Relaxed structures: Pmmn Cu3Sn(001) on Cmcm YGe(001)

2 cells of Cu3Sn(001) on 2 of YGe(001), with [100] along [100]; the film is strained by −0.1% and −2.1% in the plane and +1.6% along its normal. The learned potential PET-MAD placed the film on the substrate, for up to three pairs of terminations. DFT then relaxed up to 6 Å on each side of the interface, with the rest of the substrate held and the rest of the film rigid, and the same atoms of each slab alone.

The interface (36 Cu, 12 Ge, 12 Sn and 12 Y atoms), relaxed in r2SCAN+rVV10:
72
Lattice="4.2763 0 0 0 10.6851 0 0 0 38.4" pbc="T T F"
Ge 0.004 4.721 6.724
Ge 2.142 10.063 6.724
Y 0.002 1.481 6.779
Y 2.14 6.824 6.779
Ge 2.139 0.96 8.74
Y 2.14 3.929 8.726
Ge 0.001 6.303 8.74
Y 0.002 9.272 8.726
Y 0.002 1.52 10.751
Ge 0 4.486 10.761
Y 2.14 6.862 10.751
Ge 2.139 9.829 10.761
Ge 2.156 0.964 12.741
Y 2.102 3.91 12.717
Ge 4.262 6.305 12.739
Y 0.038 9.255 12.717
Ge 4.144 4.489 14.679
Ge 2.274 9.831 14.679
Y 0.036 1.551 14.781
Y 2.105 6.893 14.774
Ge 2.191 0.837 16.748
Y 1.875 3.998 16.735
Ge 4.226 6.184 16.741
Y 0.265 9.335 16.729
Sn 3.524 2.399 18.688
Sn 2.918 7.739 18.701
Cu 3.428 5.039 18.916
Cu 3.012 10.381 18.919
Cu 1.066 0.921 19.628
Cu 1.102 6.253 19.632
Cu 1.328 3.685 19.688
Cu 0.837 9.032 19.685
Cu 3.198 1.076 21.052
Cu 3.249 6.414 21.057
Cu 3.327 3.711 21.168
Cu 3.119 9.055 21.172
Cu 1.112 2.341 21.829
Cu 1.058 7.684 21.825
Sn 1.035 10.368 22.049
Sn 1.135 5.023 22.052
Sn 3.231 2.309 23.53
Sn 3.216 7.652 23.531
Cu 3.244 4.979 23.785
Cu 3.203 10.321 23.783
Cu 1.086 0.96 24.46
Cu 1.085 3.659 24.457
Cu 1.086 6.302 24.46
Cu 1.085 9.001 24.457
Cu 3.224 0.987 25.951
Cu 3.224 3.631 25.951
Cu 3.224 6.33 25.951
Cu 3.224 8.974 25.951
Cu 1.085 2.309 26.65
Cu 1.085 7.652 26.65
Sn 1.086 4.981 26.872
Sn 1.086 10.323 26.872
Sn 3.225 2.308 28.345
Sn 3.225 7.65 28.345
Cu 3.223 4.98 28.628
Cu 3.223 10.322 28.628
Cu 1.086 0.931 29.261
Cu 1.085 3.684 29.259
Cu 1.086 6.273 29.261
Cu 1.085 9.026 29.259
Cu 3.225 0.998 30.774
Cu 3.225 3.616 30.772
Cu 3.225 6.341 30.774
Cu 3.225 8.959 30.772
Cu 1.086 2.307 31.341
Cu 1.086 7.649 31.341
Sn 1.086 4.979 31.743
Sn 1.086 10.322 31.743

The strained slab of Pmmn Cu3Sn(001) alone (36 Cu and 12 Sn atoms), relaxed in r2SCAN+rVV10:
48
Lattice="4.2763 0 0 0 10.6851 0 0 0 26.88" pbc="T T F"
Sn 3.225 2.312 6.821
Sn 3.225 7.654 6.821
Cu 3.225 4.983 7.273
Cu 3.225 10.325 7.273
Cu 1.087 0.963 7.862
Cu 1.087 3.659 7.862
Cu 1.087 6.306 7.862
Cu 1.087 9.002 7.862
Cu 3.225 1.024 9.327
Cu 3.225 3.599 9.328
Cu 3.225 6.366 9.327
Cu 3.225 8.941 9.328
Cu 1.087 2.311 10.012
Cu 1.087 7.654 10.012
Sn 1.087 4.982 10.267
Sn 1.087 10.325 10.267
Sn 3.225 2.309 11.758
Sn 3.225 7.652 11.758
Cu 3.225 4.981 11.987
Cu 3.225 10.323 11.987
Cu 1.087 0.96 12.678
Cu 1.086 3.659 12.676
Cu 1.087 6.302 12.678
Cu 1.086 9.002 12.676
Cu 3.225 0.987 14.169
Cu 3.225 3.631 14.169
Cu 3.225 6.33 14.169
Cu 3.225 8.974 14.169
Cu 1.087 2.309 14.869
Cu 1.087 7.652 14.869
Sn 1.087 4.981 15.091
Sn 1.087 10.323 15.091
Sn 3.226 2.308 16.563
Sn 3.226 7.651 16.563
Cu 3.224 4.98 16.846
Cu 3.224 10.323 16.846
Cu 1.087 0.931 17.48
Cu 1.087 3.684 17.478
Cu 1.087 6.274 17.48
Cu 1.087 9.027 17.478
Cu 3.227 0.998 18.992
Cu 3.227 3.617 18.99
Cu 3.227 6.341 18.992
Cu 3.227 8.959 18.99
Cu 1.088 2.307 19.56
Cu 1.088 7.65 19.56
Sn 1.087 4.98 19.962
Sn 1.087 10.322 19.962
